Relaxed point defects in CsPrSe2 (R-3m)

Each is one defect in a periodic cell, named by the atoms that it adds and removes. Nearby atoms may have rearranged, and its site needn't be the most stable one. Unless it was free, the lattice is the bulk crystal's, which may come from another functional.

One interstitial F atom (Cs12FPr12Se24, charge +1), relaxed in r2SCAN+rVV10:
49
Lattice="-8.7694 2.5315 -8.3494 -2.1923 -8.8602 -8.3494 -10.9617 1.2657 8.3494" pbc="T T T"
Pr -11.071 -3.757 -12.549
Se -6.469 -6.3 -10.874
Se -8.866 -2.542 -10.9
Se -13.182 -2.449 -10.943
Se -14.715 -6.152 -10.813
Se -12.272 -6.211 -10.714
F -9.754 -6.859 -10.539
Cs -21.873 -5.065 -8.372
Cs -8.867 -5.138 -8.403
Cs -10.961 -1.273 -8.38
Cs -17.543 -5.06 -8.314
Cs -13.255 -4.67 -7.991
Se -4.399 -7.598 -5.918
Se -6.577 -3.771 -5.856
Se -13.316 -0.094 -5.893
Se -8.723 -7.646 -5.752
Se -8.664 0.008 -5.79
Se -19.813 -3.839 -5.681
Se -10.923 -3.784 -5.745
Se -15.462 -3.748 -5.699
Pr -11.043 1.066 -4.572
Pr -6.533 -6.241 -4.285
Pr -15.514 1.163 -4.319
Pr -15.327 -6.327 -4.165
Pr -10.935 -6.34 -4.181
Pr -8.75 -2.548 -4.162
Pr -4.38 -2.499 -4.216
Pr -13.185 -2.569 -4.129
Pr -17.616 -2.548 -4.101
Pr -6.509 1.242 -4.049
Se -13.117 -5.081 -2.555
Se -8.726 -5.114 -2.585
Se -6.552 -1.349 -2.564
Se -2.19 -1.265 -2.553
Se -15.348 -1.199 -2.555
Se -10.981 -1.247 -2.647
Se -17.491 2.498 -2.574
Cs -6.665 -3.834 -0.052
Cs -4.446 0.012 -0.055
Cs -8.757 0.149 -0.149
Cs -10.964 -3.819 -0.029
Cs -15.305 -3.749 -0.03
Cs -17.542 -0.001 -0.013
Cs -13.082 0.044 -0.027
Se -13.145 -2.556 2.544
Se -8.84 -2.549 2.514
Se -10.936 1.276 2.549
Se -15.313 1.298 2.558
Pr -11.004 -1.245 4.18

One interstitial F atom (Cs23FPr23Se46, charge -1), relaxed in r2SCAN+rVV10:
93
Lattice="-13.154 2.5315 -8.3494 -10.9617 -11.3917 0 -13.154 5.063 8.3494" pbc="T T T"
Se -26.286 -7.587 -5.833
Se -21.907 -7.616 -5.797
Se -24.121 -3.814 -5.819
Se -19.723 -3.846 -5.836
Se -15.315 -3.825 -5.807
Se -13.134 0.001 -5.79
Se -17.605 0.028 -5.654
Pr -28.49 -6.321 -4.194
Pr -24.112 -6.335 -4.183
Pr -19.723 -6.341 -4.172
Pr -15.336 -6.34 -4.167
Pr -17.535 -2.554 -4.197
Pr -26.301 -2.528 -4.189
Pr -21.918 -2.545 -4.202
Pr -13.15 -2.53 -4.162
Pr -15.344 1.271 -4.187
Pr -10.951 1.259 -4.155
Pr -6.57 1.252 -4.164
Pr -19.729 1.263 -3.665
Se -30.689 -5.053 -2.565
Se -21.927 -5.093 -2.569
Se -17.522 -5.11 -2.552
Se -26.285 -5.035 -2.567
Se -19.725 -1.551 -2.566
Se -28.493 -1.269 -2.56
Se -24.12 -1.269 -2.581
Se -15.345 -1.277 -2.573
Se -13.126 2.535 -2.557
Se -22.166 2.671 -2.555
Se -19.717 -8.873 -2.539
Se -15.338 -8.873 -2.54
Se -13.145 -5.06 -2.541
Se -10.961 -1.265 -2.525
Se -6.573 -1.26 -2.519
Se -17.297 2.681 -2.549
F -19.73 1.266 -1.356
Cs -17.535 -7.662 0.038
Cs -21.924 -7.586 -0.006
Cs -13.157 -7.587 -0.004
Cs -8.771 -7.617 0.003
Cs -37.259 -3.792 0
Cs -32.867 -3.832 -0.004
Cs -28.496 -3.832 -0.009
Cs -24.08 -3.767 -0.016
Cs -19.728 -3.846 0.012
Cs -15.38 -3.769 -0.013
Cs -10.927 -3.767 0.043
Cs -30.671 -0.027 0.004
Cs -26.266 -0.002 -0.013
Cs -21.885 0.02 -0.049
Cs -17.571 0.023 -0.043
Cs -13.209 0.013 -0.012
Cs -28.549 3.825 0.045
Cs -24.154 3.825 0.018
Cs -19.721 3.757 -0.045
Cs -15.289 3.832 0.019
Cs -6.583 -3.755 0.088
Cs -8.741 -0.024 0.084
Cs -4.426 -0.03 0.084
Se -15.35 -6.303 2.537
Se -13.185 -2.519 2.544
Se -11.002 1.288 2.515
Se -24.105 -6.314 2.565
Se -19.737 -6.313 2.554
Se -30.676 -2.551 2.557
Se -26.294 -2.543 2.56
Se -21.916 -2.524 2.58
Se -17.559 -2.527 2.573
Se -24.102 1.27 2.576
Se -19.729 1.272 2.612
Se -15.357 1.283 2.572
Se -21.915 5.053 2.572
Se -17.526 5.058 2.571
Se -8.708 -2.491 2.692
Se -6.578 1.189 2.697
Pr -26.303 -5.068 4.19
Pr -21.918 -5.06 4.189
Pr -17.539 -5.063 4.181
Pr -24.108 -1.259 4.184
Pr -19.728 -1.252 4.198
Pr -15.362 -1.254 4.182
Pr -10.976 -1.253 4.157
Pr -21.915 2.532 4.2
Pr -17.542 2.53 4.198
Pr -13.157 2.536 4.191
Pr -8.781 2.534 4.162
Se -24.114 -3.789 5.801
Se -19.727 -3.794 5.811
Se -21.928 -0.001 5.83
Se -17.544 0.004 5.837
Se -13.197 0.011 5.803
Se -15.351 3.804 5.822
Se -10.977 3.824 5.803

One interstitial F atom (Cs12FPr12Se24, charge +1), loosely relaxed in HSE06:
49
Lattice="-8.7694 2.5315 -8.3494 -2.1923 -8.8602 -8.3494 -10.9617 1.2657 8.3494" pbc="T T T"
Pr -11.069 -3.733 -12.563
Se -13.183 -2.451 -10.985
Se -6.456 -6.304 -10.899
Se -8.865 -2.541 -10.933
Se -14.707 -6.12 -10.836
Se -12.303 -6.192 -10.721
F -9.752 -6.854 -10.567
Cs -8.843 -5.137 -8.415
Cs -10.95 -1.268 -8.411
Cs -17.551 -5.066 -8.278
Cs -13.251 -4.704 -7.969
Se -4.393 -7.591 -5.889
Se -13.317 -0.087 -5.866
Se -6.569 -3.76 -5.829
Se -8.673 0.015 -5.753
Se -8.713 -7.653 -5.714
Se -15.445 -3.757 -5.674
Se -10.935 -3.796 -5.726
Se -19.813 -3.846 -5.645
Pr -11.047 1.066 -4.552
Pr -6.534 -6.222 -4.298
Pr -15.552 1.14 -4.339
Pr -15.32 -6.329 -4.162
Pr -10.93 -6.343 -4.178
Pr -8.759 -2.553 -4.171
Pr -4.377 -2.494 -4.209
Pr -17.616 -2.564 -4.105
Pr -13.18 -2.566 -4.127
Pr -6.491 1.236 -4.039
Se -10.979 -1.26 -2.675
Se -13.115 -5.075 -2.578
Se -8.721 -5.104 -2.611
Se -6.552 -1.359 -2.595
Se -2.185 -1.263 -2.582
Se -15.357 -1.204 -2.589
Se -17.497 2.487 -2.608
Cs -8.777 0.147 -0.168
Cs -6.666 -3.806 -0.061
Cs -4.429 0.014 -0.056
Cs -13.111 -7.589 -0.021
Cs -15.314 -3.758 -0.031
Cs -10.966 -3.814 -0.026
Cs -17.542 -0.008 -0.014
Cs -13.066 0.047 -0.011
Se -8.858 -2.563 2.542
Se -13.152 -2.551 2.57
Se -15.303 1.295 2.592
Se -10.935 1.272 2.59
Pr -11.011 -1.246 4.183

One interstitial F atom (Cs12FPr12Se24, atomic moments summing to 0.6 μB), loosely relaxed in HSE06:
49
Lattice="-8.7694 2.5315 -8.3494 -2.1923 -8.8602 -8.3494 -10.9617 1.2657 8.3494" pbc="T T T"
Cs -10.951 -6.325 -16.635
Pr -10.989 -3.796 -12.518
Se -6.595 -6.57 -10.927
Se -10.978 -6.336 -10.896
Se -13.186 -2.525 -10.898
Se -8.987 -2.425 -10.923
Cs -4.405 -5.092 -8.35
Cs -8.624 -4.979 -8.44
Cs -13.163 -5.056 -8.334
Cs -17.551 -5.042 -8.268
Cs -15.419 -1.308 -8.275
Cs -6.612 -1.272 -8.347
Cs -11.017 -1.247 -8.337
Se -8.773 -7.528 -5.799
Se -10.902 -3.837 -5.802
Se -4.423 -7.648 -5.74
Se -6.576 -3.796 -5.72
Se -8.832 -0.011 -5.744
Se -19.691 -3.777 -5.627
Se -15.388 -3.777 -5.631
Se -13.256 -0.059 -5.585
Pr -15.373 -6.367 -4.179
Pr -10.965 -6.329 -4.167
Pr -13.032 -2.709 -4.196
Pr -4.393 -2.536 -4.156
Pr -6.593 1.238 -4.167
Pr -15.438 1.457 -4.194
Pr -6.562 -6.303 -4.145
Pr -8.74 -2.532 -4.145
Pr -10.956 1.264 -4.078
Pr -17.547 -2.535 -3.778
Se -15.024 -1.082 -2.75
Se -8.781 -5.071 -2.566
Se -10.949 -1.311 -2.558
Se -2.197 -1.272 -2.56
Se -17.575 2.576 -2.552
Se -13.181 2.564 -2.561
Se -13.135 -5.116 -2.549
Se -6.588 -1.298 -2.546
F -17.266 -2.374 -1.502
Cs -4.395 -0.061 0.012
Cs -13.116 0.017 0.039
Cs -8.77 -0.016 0.015
Cs -10.95 -3.819 0.081
Se -13.188 -2.532 2.567
Se -15.363 1.238 2.569
Se -10.955 1.267 2.58
Se -8.77 -2.578 2.718
Pr -11.007 -1.274 4.17
